Relaxed surfaces of Ca4InAg3 (Pmm2)

Miller indices refer to the conventional cell with roughly a = 4.1 Å, b = 4.7 Å, c = 11.6 Å. A slab's termination, or an adsorbate's site, needn't be the most stable one. Unless it was free, the lattice is the bulk crystal's, which may come from another functional.

A (001) slab (3 Ag, 4 Ca and 1 In atoms), relaxed in r2SCAN with the first 5 atoms held:
8
Lattice="4.0441 0 0 0 4.7667 0 0 0 24.1118" pbc="T T F"
Ca 0 2.383 6.343
Ag 2.022 0 7.057
Ag 2.022 2.383 8.674
Ca 0 0 9.457
Ca 2.022 2.383 11.93
In 0 0 12.814
Ag 0 2.383 14.422
Ca 2.022 0 15.348

A (001) slab with S added as an adsorbate (6 Ag, 8 Ca, 2 In and 1 S atoms), relaxed in r2SCAN with the first 10 atoms held:
17
Lattice="4.0441 4.7667 0 -4.0441 4.7667 0 0 0 24.1118" pbc="T T F"
Ca 0 2.383 6.343
Ca 0 7.15 6.343
Ag -2.022 4.767 7.057
Ag 2.022 4.767 7.057
Ag -2.022 2.383 8.674
Ag 2.022 2.383 8.674
Ca 0 0 9.457
Ca 0 4.767 9.457
Ca -2.022 2.383 11.93
Ca 2.022 2.383 11.93
In 0 0 12.779
In 0 4.767 12.779
Ag 0.079 2.382 14.378
Ag -0.079 7.149 14.378
Ca -2.022 4.665 15.305
Ca 2.022 4.864 15.307
S -2.022 7.147 16.218

A (001) slab with S added as an adsorbate (6 Ag, 8 Ca, 2 In and 1 S atoms), relaxed in r2SCAN with the first 10 atoms held:
17
Lattice="4.0441 4.7667 0 -4.0441 4.7667 0 0 0 24.1118" pbc="T T F"
Ca 0 2.383 6.343
Ca 0 7.15 6.343
Ag -2.022 4.767 7.057
Ag 2.022 4.767 7.057
Ag -2.022 2.383 8.674
Ag 2.022 2.383 8.674
Ca 0 0 9.457
Ca 0 4.767 9.457
Ca -2.022 2.383 11.93
Ca 2.022 2.383 11.93
In 0 4.822 12.913
In 0 9.478 12.913
Ag 0 2.383 14.207
Ag 0 7.15 14.509
Ca -2.022 4.767 15.713
Ca 2.022 4.767 15.713
S 0 2.383 16.652
